Relaxed surfaces of La2PdCu5 (Cmcm)

Miller indices refer to the conventional cell with roughly a = 4.2 Å, b = 15.9 Å, c = 9.0 Å. A slab's termination, or an adsorbate's site, needn't be the most stable one. Unless it was free, the lattice is the bulk crystal's, which may come from another functional.

A (010) slab (20 Cu, 8 La and 4 Pd atoms), relaxed in RPBE with the first 20 atoms held:
32
Lattice="4.2774 0 0 0 9.1069 0 0 0 31.0875" pbc="T T F"
Cu 0 4.678 11.36
Cu 0 8.982 11.36
Cu 2.139 1.045 11.673
Cu 2.139 3.508 11.673
La 2.139 6.83 12.1
La 0 2.277 13.567
Cu 0 5.599 13.994
Cu 0 8.062 13.994
Cu 2.139 0.124 14.307
Cu 2.139 4.429 14.307
Cu 2.139 6.83 15.197
Pd 2.139 2.277 15.891
La 0 0 16.869
La 0 4.553 16.869
Pd 2.139 6.83 17.847
Cu 2.139 2.277 18.541
Cu 2.139 4.678 19.431
Cu 2.139 8.982 19.431
Cu 0 1.045 19.744
Cu 0 3.508 19.744
Pd 0 2.277 7.913
La 2.139 0.221 8.948
La 2.139 4.332 8.948
Pd 0 6.83 9.722
Cu 0 2.277 10.501
La 0 6.83 20.191
La 2.139 2.277 21.624
Cu 0 0.07 22.057
Cu 0 4.483 22.057
Cu 2.139 5.595 22.351
Cu 2.139 8.066 22.351
Cu 0 6.83 23.057

A (010) slab (20 Cu, 8 La and 4 Pd atoms), relaxed in RPBE with the first 16 atoms held:
32
Lattice="4.2774 0 0 0 9.1069 0 0 0 31.0875" pbc="T T F"
Pd 0 2.277 6.663
La 2.139 0.221 7.698
La 2.139 4.332 7.698
Pd 0 6.83 8.472
Cu 0 2.277 9.251
Cu 0 4.678 10.11
Cu 0 8.982 10.11
Cu 2.139 1.045 10.423
Cu 2.139 3.508 10.423
La 2.139 6.83 10.85
La 0 2.277 12.317
Cu 0 5.599 12.744
Cu 0 8.062 12.744
Cu 2.139 0.124 13.057
Cu 2.139 4.429 13.057
Cu 2.139 6.83 13.947
Pd 2.139 2.277 14.625
La 0 4.555 15.623
La 0 9.105 15.623
Pd 2.139 6.83 16.604
Cu 2.139 2.277 17.29
Cu 2.139 4.677 18.249
Cu 2.139 8.984 18.249
Cu 0 1.077 18.422
Cu 0 3.476 18.422
La 0 6.83 18.904
La 2.139 2.277 20.363
Cu 0 0.071 20.724
Cu 0 4.482 20.724
Cu 2.139 5.592 21.049
Cu 2.139 8.068 21.049
Cu 0 6.83 21.76

A (010) slab (20 Cu, 8 La and 4 Pd atoms), relaxed in RPBE with the first 16 atoms held:
32
Lattice="4.2774 0 0 0 9.1069 0 0 0 31.0875" pbc="T T F"
Cu 0 6.83 6.78
Cu 2.139 5.595 7.486
Cu 2.139 8.066 7.486
Cu 0 0.07 7.781
Cu 0 4.483 7.781
La 2.139 2.277 8.214
La 0 6.83 9.646
Cu 0 1.045 10.094
Cu 0 3.508 10.094
Cu 2.139 4.678 10.407
Cu 2.139 8.982 10.407
Cu 2.139 2.277 11.297
Pd 2.139 6.83 11.991
La 0 0 12.969
La 0 4.553 12.969
Pd 2.139 2.277 13.947
Cu 2.139 6.83 14.656
Cu 2.139 0.115 15.517
Cu 2.139 4.438 15.517
Cu 0 5.599 15.878
Cu 0 8.061 15.878
La 0 2.277 16.245
La 2.139 6.83 17.811
Cu 2.139 1.032 18.08
Cu 2.139 3.521 18.08
Cu 0 4.688 18.507
Cu 0 8.972 18.507
Cu 0 2.277 19.307
Pd 0 6.83 20.148
La 2.139 0.246 20.875
La 2.139 4.308 20.875
Pd 0 2.277 21.904

A (010) slab with O added as an adsorbate (40 Cu, 16 La, 1 O and 8 Pd atoms), relaxed in RPBE with the first 32 atoms held:
65
Lattice="8.5547 0 0 0 9.1069 0 0 0 31.0875" pbc="T T F"
Cu 0 6.83 6.78
Cu 4.277 6.83 6.78
Cu 2.139 5.595 7.486
Cu 6.416 5.595 7.486
Cu 2.139 8.066 7.486
Cu 6.416 8.066 7.486
Cu 0 0.07 7.781
Cu 4.277 0.07 7.781
Cu 0 4.483 7.781
Cu 4.277 4.483 7.781
La 2.139 2.277 8.214
La 6.416 2.277 8.214
La 0 6.83 9.646
La 4.277 6.83 9.646
Cu 0 1.045 10.094
Cu 4.277 1.045 10.094
Cu 0 3.508 10.094
Cu 4.277 3.508 10.094
Cu 2.139 4.678 10.407
Cu 6.416 4.678 10.407
Cu 2.139 8.982 10.407
Cu 6.416 8.982 10.407
Cu 2.139 2.277 11.297
Cu 6.416 2.277 11.297
Pd 2.139 6.83 11.991
Pd 6.416 6.83 11.991
La 0 0 12.969
La 4.277 0 12.969
La 0 4.553 12.969
La 4.277 4.553 12.969
Pd 2.139 2.277 13.947
Pd 6.416 2.277 13.947
Cu 2.142 6.821 14.643
Cu 6.413 6.821 14.643
Cu 2.142 0.115 15.508
Cu 6.413 0.115 15.508
Cu 2.132 4.427 15.539
Cu 6.423 4.427 15.539
Cu 0 5.616 15.846
Cu 4.277 5.601 15.837
Cu 0 8.068 15.865
Cu 4.277 8.063 15.868
La 0 2.274 16.254
La 4.277 2.31 16.256
La 2.148 6.791 17.778
La 6.407 6.791 17.778
Cu 2.123 1.001 18.048
Cu 6.432 1.001 18.048
Cu 2.153 3.48 18.173
Cu 6.401 3.48 18.173
Cu 0 4.633 18.386
Cu 4.277 8.969 18.419
Cu 0 8.906 18.5
Cu 4.277 4.661 18.631
Cu 0 2.222 19.308
Cu 4.277 2.236 19.318
Pd 0 6.852 20.079
Pd 4.277 6.868 20.109
La 2.167 0.133 20.847
La 6.388 0.133 20.847
La 1.912 4.298 21.09
La 6.643 4.298 21.09
O 0 5.059 21.815
Pd 0 1.818 21.906
Pd 4.277 2.043 21.902

A (010) slab with O added as an adsorbate (40 Cu, 16 La, 1 O and 8 Pd atoms), relaxed in RPBE with the first 32 atoms held:
65
Lattice="8.5547 0 0 0 9.1069 0 0 0 31.0875" pbc="T T F"
Cu 0 6.83 6.78
Cu 4.277 6.83 6.78
Cu 2.139 5.595 7.486
Cu 6.416 5.595 7.486
Cu 2.139 8.066 7.486
Cu 6.416 8.066 7.486
Cu 0 0.07 7.781
Cu 4.277 0.07 7.781
Cu 0 4.483 7.781
Cu 4.277 4.483 7.781
La 2.139 2.277 8.214
La 6.416 2.277 8.214
La 0 6.83 9.646
La 4.277 6.83 9.646
Cu 0 1.045 10.094
Cu 4.277 1.045 10.094
Cu 0 3.508 10.094
Cu 4.277 3.508 10.094
Cu 2.139 4.678 10.407
Cu 6.416 4.678 10.407
Cu 2.139 8.982 10.407
Cu 6.416 8.982 10.407
Cu 2.139 2.277 11.297
Cu 6.416 2.277 11.297
Pd 2.139 6.83 11.991
Pd 6.416 6.83 11.991
La 0 0 12.969
La 4.277 0 12.969
La 0 4.553 12.969
La 4.277 4.553 12.969
Pd 2.139 2.277 13.947
Pd 6.416 2.277 13.947
Cu 2.139 6.83 14.629
Cu 6.416 6.83 14.637
Cu 2.139 0.111 15.52
Cu 6.416 0.134 15.513
Cu 2.139 4.442 15.52
Cu 6.416 4.419 15.513
Cu 4.283 5.596 15.851
Cu 8.549 5.596 15.851
Cu 4.283 8.065 15.851
Cu 8.549 8.065 15.851
La 0.041 2.277 16.272
La 4.236 2.277 16.272
La 2.139 6.83 17.712
La 6.416 6.83 17.764
Cu 6.416 1.035 18.06
Cu 6.416 3.518 18.06
Cu 2.139 1.034 18.231
Cu 2.139 3.519 18.231
Cu 0.008 4.686 18.535
Cu 4.27 4.686 18.535
Cu 0.008 8.974 18.535
Cu 4.27 8.974 18.535
Cu 0.025 2.277 19.329
Cu 4.252 2.277 19.329
Pd 4.618 6.83 20.061
Pd 8.215 6.83 20.061
La 6.416 0.326 20.9
La 6.416 4.227 20.9
La 2.139 4.849 21.15
La 2.139 8.811 21.15
Pd 4.376 2.277 21.905
Pd 8.456 2.277 21.905
O 2.139 6.83 22.022

A (010) slab with O added as an adsorbate (40 Cu, 16 La, 1 O and 8 Pd atoms), relaxed in RPBE with the first 32 atoms held:
65
Lattice="8.5547 0 0 0 9.1069 0 0 0 31.0875" pbc="T T F"
Pd 0 2.277 6.663
Pd 4.277 2.277 6.663
La 2.139 0.221 7.698
La 6.416 0.221 7.698
La 2.139 4.332 7.698
La 6.416 4.332 7.698
Pd 0 6.83 8.472
Pd 4.277 6.83 8.472
Cu 0 2.277 9.251
Cu 4.277 2.277 9.251
Cu 0 4.678 10.11
Cu 4.277 4.678 10.11
Cu 0 8.982 10.11
Cu 4.277 8.982 10.11
Cu 2.139 1.045 10.423
Cu 6.416 1.045 10.423
Cu 2.139 3.508 10.423
Cu 6.416 3.508 10.423
La 2.139 6.83 10.85
La 6.416 6.83 10.85
La 0 2.277 12.317
La 4.277 2.277 12.317
Cu 0 5.599 12.744
Cu 4.277 5.599 12.744
Cu 0 8.062 12.744
Cu 4.277 8.062 12.744
Cu 2.139 0.124 13.057
Cu 6.416 0.124 13.057
Cu 2.139 4.429 13.057
Cu 6.416 4.429 13.057
Cu 2.139 6.83 13.947
Cu 6.416 6.83 13.947
Pd 2.141 2.277 14.644
Pd 6.425 2.277 14.644
La 0.008 0.005 15.608
La 0.008 4.549 15.608
La 4.284 4.566 15.562
La 4.284 9.094 15.562
Pd 2.133 6.83 16.61
Pd 6.468 6.83 16.61
Cu 2.142 2.277 17.323
Cu 6.464 2.277 17.322
Cu 4.304 1.095 18.27
Cu 4.304 3.458 18.27
Cu 0.027 1.091 18.379
Cu 0.027 3.463 18.379
Cu 6.434 4.648 18.448
Cu 6.434 9.012 18.448
Cu 2.174 4.648 18.451
Cu 2.174 9.012 18.451
La 0.028 6.83 18.846
La 4.305 6.83 18.793
Cu 4.309 0.001 20.517
Cu 4.309 4.553 20.517
Cu 0.033 0.058 20.633
La 2.293 2.277 20.593
La 6.322 2.277 20.592
Cu 0.033 4.495 20.633
Cu 2.162 5.61 20.978
Cu 6.458 5.61 20.976
Cu 2.162 8.05 20.978
Cu 6.458 8.051 20.976
O 4.308 2.277 21.476
Cu 0.032 6.83 21.713
Cu 4.31 6.83 21.655

A (010) slab with OH added as an adsorbate (40 Cu, 1 H, 16 La, 1 O and 8 Pd atoms), relaxed in RPBE with the first 32 atoms held:
66
Lattice="8.5547 0 0 0 9.1069 0 0 0 31.0875" pbc="T T F"
Cu 0 6.83 6.78
Cu 4.277 6.83 6.78
Cu 2.139 5.595 7.486
Cu 6.416 5.595 7.486
Cu 2.139 8.066 7.486
Cu 6.416 8.066 7.486
Cu 0 0.07 7.781
Cu 4.277 0.07 7.781
Cu 0 4.483 7.781
Cu 4.277 4.483 7.781
La 2.139 2.277 8.214
La 6.416 2.277 8.214
La 0 6.83 9.646
La 4.277 6.83 9.646
Cu 0 1.045 10.094
Cu 4.277 1.045 10.094
Cu 0 3.508 10.094
Cu 4.277 3.508 10.094
Cu 2.139 4.678 10.407
Cu 6.416 4.678 10.407
Cu 2.139 8.982 10.407
Cu 6.416 8.982 10.407
Cu 2.139 2.277 11.297
Cu 6.416 2.277 11.297
Pd 2.139 6.83 11.991
Pd 6.416 6.83 11.991
La 0 0 12.969
La 4.277 0 12.969
La 0 4.553 12.969
La 4.277 4.553 12.969
Pd 2.139 2.277 13.947
Pd 6.416 2.277 13.947
Cu 2.135 6.835 14.645
Cu 6.419 6.835 14.645
Cu 2.133 0.126 15.533
Cu 6.421 0.126 15.533
Cu 2.141 4.437 15.52
Cu 6.414 4.437 15.52
Cu 4.277 5.612 15.836
Cu 0 8.039 15.837
Cu 0 5.588 15.875
Cu 4.277 8.074 15.863
La 0 2.3 16.26
La 4.277 2.316 16.257
La 2.157 6.798 17.777
La 6.398 6.798 17.777
Cu 2.155 1.045 18.067
Cu 6.4 1.045 18.067
Cu 2.146 3.524 18.148
Cu 6.409 3.524 18.148
Cu 0 8.999 18.345
Cu 4.277 8.956 18.446
Cu 0 4.674 18.526
Cu 4.277 4.669 18.641
Cu 0 2.249 19.329
Cu 4.277 2.239 19.318
Pd 0 6.951 19.986
Pd 4.277 6.853 20.142
La 2.144 0.143 20.831
La 6.411 0.143 20.831
La 1.976 4.248 21.05
La 6.579 4.248 21.05
Pd 0 1.847 21.911
Pd 4.277 2.182 21.903
O 0 4.909 22.31
H 0 5.893 22.353

A (010) slab with OH added as an adsorbate (40 Cu, 1 H, 16 La, 1 O and 8 Pd atoms), relaxed in RPBE with the first 32 atoms held:
66
Lattice="8.5547 0 0 0 9.1069 0 0 0 31.0875" pbc="T T F"
Cu 0 6.83 6.78
Cu 4.277 6.83 6.78
Cu 2.139 5.595 7.486
Cu 6.416 5.595 7.486
Cu 2.139 8.066 7.486
Cu 6.416 8.066 7.486
Cu 0 0.07 7.781
Cu 4.277 0.07 7.781
Cu 0 4.483 7.781
Cu 4.277 4.483 7.781
La 2.139 2.277 8.214
La 6.416 2.277 8.214
La 0 6.83 9.646
La 4.277 6.83 9.646
Cu 0 1.045 10.094
Cu 4.277 1.045 10.094
Cu 0 3.508 10.094
Cu 4.277 3.508 10.094
Cu 2.139 4.678 10.407
Cu 6.416 4.678 10.407
Cu 2.139 8.982 10.407
Cu 6.416 8.982 10.407
Cu 2.139 2.277 11.297
Cu 6.416 2.277 11.297
Pd 2.139 6.83 11.991
Pd 6.416 6.83 11.991
La 0 0 12.969
La 4.277 0 12.969
La 0 4.553 12.969
La 4.277 4.553 12.969
Pd 2.139 2.277 13.947
Pd 6.416 2.277 13.947
Cu 2.139 6.81 14.644
Cu 6.416 6.832 14.644
Cu 2.139 0.103 15.499
Cu 6.416 0.121 15.529
Cu 2.139 4.428 15.547
Cu 6.416 4.431 15.491
Cu 4.28 5.59 15.863
Cu 8.552 5.59 15.863
Cu 4.278 8.049 15.855
Cu 8.554 8.049 15.855
La 0.015 2.288 16.243
La 4.262 2.288 16.243
La 2.139 6.799 17.777
La 6.416 6.805 17.778
Cu 2.139 0.999 18.042
Cu 6.416 3.534 18.034
Cu 6.416 1.053 18.073
Cu 2.139 3.476 18.183
Cu 4.283 8.967 18.434
Cu 8.549 8.967 18.434
Cu 0.007 4.662 18.538
Cu 4.27 4.662 18.538
Cu 0.009 2.248 19.302
Cu 4.268 2.248 19.302
Pd 4.353 6.85 20.068
Pd 8.48 6.85 20.068
La 6.416 0.134 20.842
La 2.139 0.215 20.824
La 6.416 4.166 20.85
La 2.139 4.451 21.206
Pd 4.368 2.112 21.891
Pd 8.464 2.112 21.891
O 2.139 5.42 23.114
H 2.139 5.658 24.051

A (010) slab (40 Cu, 16 La and 8 Pd atoms), relaxed in RPBE with the first 32 atoms held:
64
Lattice="8.5547 0 0 0 9.1069 0 0 0 31.0875" pbc="T T F"
Cu 0 6.83 6.78
Cu 4.277 6.83 6.78
Cu 2.139 5.595 7.486
Cu 6.416 5.595 7.486
Cu 2.139 8.066 7.486
Cu 6.416 8.066 7.486
Cu 0 0.07 7.781
Cu 4.277 0.07 7.781
Cu 0 4.483 7.781
Cu 4.277 4.483 7.781
La 2.139 2.277 8.214
La 6.416 2.277 8.214
La 0 6.83 9.646
La 4.277 6.83 9.646
Cu 0 1.045 10.094
Cu 4.277 1.045 10.094
Cu 0 3.508 10.094
Cu 4.277 3.508 10.094
Cu 2.139 4.678 10.407
Cu 6.416 4.678 10.407
Cu 2.139 8.982 10.407
Cu 6.416 8.982 10.407
Cu 2.139 2.277 11.297
Cu 6.416 2.277 11.297
Pd 2.139 6.83 11.991
Pd 6.416 6.83 11.991
La 0 0 12.969
La 4.277 0 12.969
La 0 4.553 12.969
La 4.277 4.553 12.969
Pd 2.139 2.277 13.947
Pd 6.416 2.277 13.947
Cu 2.138 6.835 14.65
Cu 6.416 6.835 14.65
Cu 2.138 0.122 15.523
Cu 6.416 0.122 15.523
Cu 2.139 4.439 15.519
Cu 6.416 4.439 15.519
Cu 0 5.605 15.863
Cu 4.277 5.607 15.861
Cu 0 8.067 15.867
Cu 4.277 8.068 15.867
La 0 2.283 16.245
La 4.277 2.284 16.245
La 2.139 6.835 17.791
La 6.416 6.835 17.791
Cu 2.139 1.036 18.07
Cu 6.415 1.036 18.07
Cu 2.138 3.526 18.078
Cu 6.417 3.526 18.078
Cu 0 4.697 18.506
Cu 4.277 4.695 18.501
Cu 0 8.981 18.493
Cu 4.277 8.979 18.499
Cu 0 2.284 19.304
Cu 4.277 2.284 19.304
Pd 0 6.847 20.135
Pd 4.277 6.839 20.136
La 2.137 0.261 20.86
La 6.417 0.261 20.86
La 2.14 4.322 20.865
La 6.414 4.322 20.865
Pd 0 2.299 21.9
Pd 4.277 2.298 21.9

A (150) slab with O added as an adsorbate (40 Cu, 16 La, 1 O and 8 Pd atoms), relaxed in RPBE with the first 32 atoms held:
65
Lattice="9.1069 0 0 0 13.3971 0 0 0 24.883" pbc="T T F"
Cu 4.647 9.954 6.825
Cu 9.013 9.954 6.825
Cu 5.586 1.688 7.09
Cu 8.074 1.688 7.09
Pd 2.277 4.848 7.083
La 6.83 12.202 7.233
La 2.277 1.482 7.374
Cu 6.83 4.081 7.525
Cu 2.277 9.736 7.539
Cu 1.055 11.969 7.527
Cu 3.498 11.969 7.527
La 0.009 6.975 7.638
La 4.544 6.975 7.638
Pd 6.83 9.097 7.854
Cu 0.147 3.631 8.034
Cu 4.406 3.631 8.034
Cu 4.678 0.088 9.006
Cu 8.983 0.088 9.006
Pd 2.277 7.988 9.443
Cu 5.595 5.089 9.635
Cu 8.065 5.089 9.635
La 6.83 2.179 9.765
Cu 2.277 12.966 9.81
La 4.596 10.3 9.941
La 9.064 10.3 9.941
La 2.277 4.846 9.973
Cu 6.83 7.6 10.021
Cu 1.042 1.977 10.095
Cu 3.511 1.977 10.095
Pd 6.83 12.501 10.319
Cu 0.127 6.996 10.726
Cu 4.426 6.996 10.726
Cu 4.684 3.46 11.709
Cu 8.976 3.46 11.709
Pd 2.277 11.406 12.065
Cu 2.277 2.88 12.347
Cu 5.607 8.526 12.273
Cu 8.053 8.526 12.273
La 6.83 5.601 12.441
La 0.011 0.226 12.466
La 4.542 0.226 12.466
La 2.277 8.323 12.619
Cu 6.83 10.936 12.562
Cu 1.028 5.426 12.674
Cu 3.525 5.426 12.674
Pd 6.83 2.497 12.936
Cu 0.118 10.399 13.386
Cu 4.436 10.399 13.386
Cu 4.685 6.942 14.229
Cu 8.975 6.942 14.229
Pd 2.277 1.201 14.4
Cu 6.83 0.762 14.853
Cu 2.277 6.363 14.881
Cu 5.609 11.929 14.86
Cu 8.051 11.929 14.86
La 0.344 3.691 15.025
La 4.21 3.691 15.025
La 6.83 9.022 15.023
La 2.277 11.667 15.142
Pd 6.83 5.874 15.297
Cu 1.043 8.786 15.311
Cu 3.51 8.786 15.311
Cu 0.087 0.559 15.551
Cu 4.467 0.559 15.551
O 2.277 4.368 15.814

A (150) slab with O added as an adsorbate (40 Cu, 16 La, 1 O and 8 Pd atoms), relaxed in RPBE with the first 32 atoms held:
65
Lattice="9.1069 0 0 0 13.3971 0 0 0 24.883" pbc="T T F"
Cu 4.647 9.954 6.825
Cu 9.013 9.954 6.825
Cu 5.586 1.688 7.09
Cu 8.074 1.688 7.09
Pd 2.277 4.848 7.083
La 6.83 12.202 7.233
La 2.277 1.482 7.374
Cu 6.83 4.081 7.525
Cu 2.277 9.736 7.539
Cu 1.055 11.969 7.527
Cu 3.498 11.969 7.527
La 0.009 6.975 7.638
La 4.544 6.975 7.638
Pd 6.83 9.097 7.854
Cu 0.147 3.631 8.034
Cu 4.406 3.631 8.034
Cu 4.678 0.088 9.006
Cu 8.983 0.088 9.006
Pd 2.277 7.988 9.443
Cu 5.595 5.089 9.635
Cu 8.065 5.089 9.635
La 6.83 2.179 9.765
Cu 2.277 12.966 9.81
La 4.596 10.3 9.941
La 9.064 10.3 9.941
La 2.277 4.846 9.973
Cu 6.83 7.6 10.021
Cu 1.042 1.977 10.095
Cu 3.511 1.977 10.095
Pd 6.83 12.501 10.319
Cu 0.127 6.996 10.726
Cu 4.426 6.996 10.726
Cu 4.675 3.492 11.695
Cu 8.986 3.492 11.695
Pd 2.277 11.374 12.03
Cu 5.605 8.542 12.255
Cu 8.055 8.542 12.255
La 0.069 0.206 12.444
La 4.485 0.206 12.444
Cu 2.277 2.902 12.395
La 6.83 5.675 12.394
La 2.277 8.275 12.577
Cu 6.83 10.934 12.558
Pd 6.83 2.452 12.827
Cu 1.052 5.311 12.861
Cu 3.502 5.311 12.861
Cu 0.145 10.389 13.347
Cu 4.409 10.389 13.347
Cu 4.679 6.95 14.234
Cu 8.981 6.95 14.234
Pd 2.277 1.295 14.511
Cu 6.83 0.641 14.698
Cu 5.6 11.871 14.833
Cu 8.06 11.871 14.833
Cu 2.277 6.491 14.872
La 4.907 3.502 15.046
La 8.754 3.502 15.046
La 6.83 9.035 15.042
La 2.277 11.698 15.12
Pd 6.83 6.074 15.348
Cu 1.037 8.838 15.291
Cu 3.516 8.838 15.291
Cu 0.08 0.491 15.54
Cu 4.473 0.491 15.54
O 6.83 3.704 16.041

A (150) slab (40 Cu, 16 La and 8 Pd atoms), relaxed in RPBE with the first 32 atoms held:
64
Lattice="9.1069 0 0 0 13.3971 0 0 0 24.883" pbc="T T F"
Cu 4.647 9.954 6.825
Cu 9.013 9.954 6.825
Cu 5.586 1.688 7.09
Cu 8.074 1.688 7.09
Pd 2.277 4.848 7.083
La 6.83 12.202 7.233
La 2.277 1.482 7.374
Cu 6.83 4.081 7.525
Cu 2.277 9.736 7.539
Cu 1.055 11.969 7.527
Cu 3.498 11.969 7.527
La 0.009 6.975 7.638
La 4.544 6.975 7.638
Pd 6.83 9.097 7.854
Cu 0.147 3.631 8.034
Cu 4.406 3.631 8.034
Cu 4.678 0.088 9.006
Cu 8.983 0.088 9.006
Pd 2.277 7.988 9.443
Cu 5.595 5.089 9.635
Cu 8.065 5.089 9.635
La 6.83 2.179 9.765
Cu 2.277 12.966 9.81
La 4.596 10.3 9.941
La 9.064 10.3 9.941
La 2.277 4.846 9.973
Cu 6.83 7.6 10.021
Cu 1.042 1.977 10.095
Cu 3.511 1.977 10.095
Pd 6.83 12.501 10.319
Cu 0.127 6.996 10.726
Cu 4.426 6.996 10.726
Cu 4.683 3.51 11.65
Cu 8.977 3.51 11.65
Pd 2.277 11.393 12.056
Cu 5.596 8.521 12.288
Cu 8.064 8.521 12.288
La 0.041 0.198 12.445
La 4.512 0.198 12.445
Cu 2.277 2.907 12.364
La 6.83 5.653 12.413
La 2.277 8.318 12.616
Cu 6.83 10.942 12.573
Cu 1.041 5.411 12.753
Cu 3.512 5.411 12.753
Pd 6.83 2.506 12.931
Cu 0.126 10.408 13.378
Cu 4.427 10.408 13.378
Cu 4.701 6.871 14.352
Cu 8.959 6.871 14.352
Pd 2.277 1.402 14.522
La 4.564 3.522 14.743
La 9.096 3.522 14.743
Cu 6.83 0.748 14.835
Cu 2.277 6.418 14.86
Cu 5.606 11.917 14.867
Cu 8.054 11.917 14.867
La 6.83 9.018 15.011
La 2.277 11.691 15.146
Pd 6.83 5.657 15.302
Cu 1.031 8.814 15.298
Cu 3.522 8.814 15.298
Cu 0.095 0.544 15.561
Cu 4.459 0.544 15.561

A (150) slab with OH added as an adsorbate (40 Cu, 1 H, 16 La, 1 O and 8 Pd atoms), relaxed in RPBE with the first 32 atoms held:
66
Lattice="9.1069 0 0 0 13.3971 0 0 0 24.883" pbc="T T F"
Cu 4.647 9.954 6.825
Cu 9.013 9.954 6.825
Cu 5.586 1.688 7.09
Cu 8.074 1.688 7.09
Pd 2.277 4.848 7.083
La 6.83 12.202 7.233
La 2.277 1.482 7.374
Cu 6.83 4.081 7.525
Cu 2.277 9.736 7.539
Cu 1.055 11.969 7.527
Cu 3.498 11.969 7.527
La 0.009 6.975 7.638
La 4.544 6.975 7.638
Pd 6.83 9.097 7.854
Cu 0.147 3.631 8.034
Cu 4.406 3.631 8.034
Cu 4.678 0.088 9.006
Cu 8.983 0.088 9.006
Pd 2.277 7.988 9.443
Cu 5.595 5.089 9.635
Cu 8.065 5.089 9.635
La 6.83 2.179 9.765
Cu 2.277 12.966 9.81
La 4.596 10.3 9.941
La 9.064 10.3 9.941
La 2.277 4.846 9.973
Cu 6.83 7.6 10.021
Cu 1.042 1.977 10.095
Cu 3.511 1.977 10.095
Pd 6.83 12.501 10.319
Cu 0.127 6.996 10.726
Cu 4.426 6.996 10.726
Cu 4.683 3.475 11.698
Cu 8.978 3.475 11.698
Pd 2.277 11.413 12.058
Cu 5.602 8.514 12.286
Cu 8.058 8.514 12.286
Cu 2.277 2.9 12.359
La 6.83 5.609 12.432
La 0.01 0.215 12.451
La 4.543 0.215 12.451
La 2.277 8.333 12.588
Cu 6.83 10.93 12.557
Cu 1.034 5.421 12.718
Cu 3.52 5.421 12.718
Pd 6.83 2.525 12.968
Cu 0.12 10.406 13.372
Cu 4.434 10.406 13.372
Cu 4.715 6.895 14.3
Cu 8.945 6.895 14.3
Pd 2.277 1.238 14.406
Cu 2.277 6.49 14.789
Cu 6.83 0.764 14.857
La 0.237 3.601 14.921
La 4.317 3.601 14.921
Cu 5.611 11.917 14.859
Cu 8.049 11.917 14.859
La 6.83 9.016 15.017
La 2.277 11.665 15.136
Pd 6.83 5.67 15.296
Cu 1.03 8.805 15.286
Cu 3.524 8.805 15.286
Cu 0.086 0.544 15.541
Cu 4.467 0.544 15.541
O 2.277 4.134 16.185
H 2.277 4.714 16.966

A (150) slab with OH added as an adsorbate (40 Cu, 1 H, 16 La, 1 O and 8 Pd atoms), relaxed in RPBE with the first 32 atoms held:
66
Lattice="9.1069 0 0 0 13.3971 0 0 0 24.883" pbc="T T F"
Cu 4.647 9.954 6.825
Cu 9.013 9.954 6.825
Cu 5.586 1.688 7.09
Cu 8.074 1.688 7.09
Pd 2.277 4.848 7.083
La 6.83 12.202 7.233
La 2.277 1.482 7.374
Cu 6.83 4.081 7.525
Cu 2.277 9.736 7.539
Cu 1.055 11.969 7.527
Cu 3.498 11.969 7.527
La 0.009 6.975 7.638
La 4.544 6.975 7.638
Pd 6.83 9.097 7.854
Cu 0.147 3.631 8.034
Cu 4.406 3.631 8.034
Cu 4.678 0.088 9.006
Cu 8.983 0.088 9.006
Pd 2.277 7.988 9.443
Cu 5.595 5.089 9.635
Cu 8.065 5.089 9.635
La 6.83 2.179 9.765
Cu 2.277 12.966 9.81
La 4.596 10.3 9.941
La 9.064 10.3 9.941
La 2.277 4.846 9.973
Cu 6.83 7.6 10.021
Cu 1.042 1.977 10.095
Cu 3.511 1.977 10.095
Pd 6.83 12.501 10.319
Cu 0.127 6.996 10.726
Cu 4.426 6.996 10.726
Cu 4.733 3.478 11.662
Cu 8.964 3.461 11.684
Pd 2.31 11.375 12.012
Cu 5.593 8.484 12.327
Cu 6.929 10.715 12.288
La 4.482 0.263 12.353
Cu 2.291 2.92 12.415
La 0.155 0.186 12.523
La 6.841 5.686 12.497
Cu 8.151 8.467 12.493
Cu 3.553 5.398 12.661
Cu 0.926 5.465 12.687
La 2.287 8.302 12.741
Pd 6.852 2.458 13.013
Cu 4.568 10.615 13.073
Cu 0.14 10.582 13.206
Cu 6.204 12.05 14.281
Pd 2.573 1.332 14.528
Cu 4.495 6.831 14.521
Cu 0.016 6.955 14.591
La 0.064 3.471 14.774
La 4.621 3.509 14.786
Cu 2.257 5.692 14.755
Cu 7.313 0.734 14.948
La 6.322 9.192 15.227
Cu 8.492 11.721 15.244
Cu 4.873 0.449 15.325
Pd 6.82 5.78 15.316
Cu 0.429 9.379 15.293
La 2.854 11.415 15.352
Cu 2.391 7.958 15.615
Cu 0.515 0.444 15.672
O 4.565 10.205 16.606
H 4.152 9.549 17.198

A (010) slab with H added as an adsorbate (40 Cu, 1 H, 16 La and 8 Pd atoms), relaxed in RPBE with the first 32 atoms held:
65
Lattice="8.5547 0 0 0 9.1069 0 0 0 31.0875" pbc="T T F"
Pd 0 2.277 6.663
Pd 4.277 2.277 6.663
La 2.139 0.221 7.698
La 6.416 0.221 7.698
La 2.139 4.332 7.698
La 6.416 4.332 7.698
Pd 0 6.83 8.472
Pd 4.277 6.83 8.472
Cu 0 2.277 9.251
Cu 4.277 2.277 9.251
Cu 0 4.678 10.11
Cu 4.277 4.678 10.11
Cu 0 8.982 10.11
Cu 4.277 8.982 10.11
Cu 2.139 1.045 10.423
Cu 6.416 1.045 10.423
Cu 2.139 3.508 10.423
Cu 6.416 3.508 10.423
La 2.139 6.83 10.85
La 6.416 6.83 10.85
La 0 2.277 12.317
La 4.277 2.277 12.317
Cu 0 5.599 12.744
Cu 4.277 5.599 12.744
Cu 0 8.062 12.744
Cu 4.277 8.062 12.744
Cu 2.139 0.124 13.057
Cu 6.416 0.124 13.057
Cu 2.139 4.429 13.057
Cu 6.416 4.429 13.057
Cu 2.139 6.83 13.947
Cu 6.416 6.83 13.947
Pd 2.136 2.277 14.63
Pd 6.418 2.277 14.63
La 4.277 0.041 15.621
La 0 4.51 15.622
La 4.277 4.595 15.597
La 0 9.058 15.58
Pd 2.15 6.861 16.599
Pd 6.405 6.861 16.599
Cu 2.17 2.295 17.284
Cu 6.385 2.295 17.284
Cu 0 1.243 18.271
Cu 2.192 4.697 18.253
Cu 6.363 4.697 18.253
Cu 2.074 9.017 18.339
Cu 6.481 9.017 18.339
Cu 4.277 1.05 18.437
Cu 4.277 3.433 18.377
Cu 0 3.621 18.497
La 0 6.755 18.864
La 4.277 6.904 18.861
Cu 0 0.058 20.449
La 2.077 2.315 20.411
La 6.478 2.315 20.411
Cu 4.277 4.514 20.604
Cu 4.277 0.125 20.756
Cu 0 4.437 21.044
Cu 2.14 5.64 20.955
Cu 6.415 5.64 20.955
Cu 2.135 8.107 20.974
Cu 6.419 8.107 20.974
H 0 2.895 21.66
Cu 0 6.889 21.686
Cu 4.277 6.853 21.707
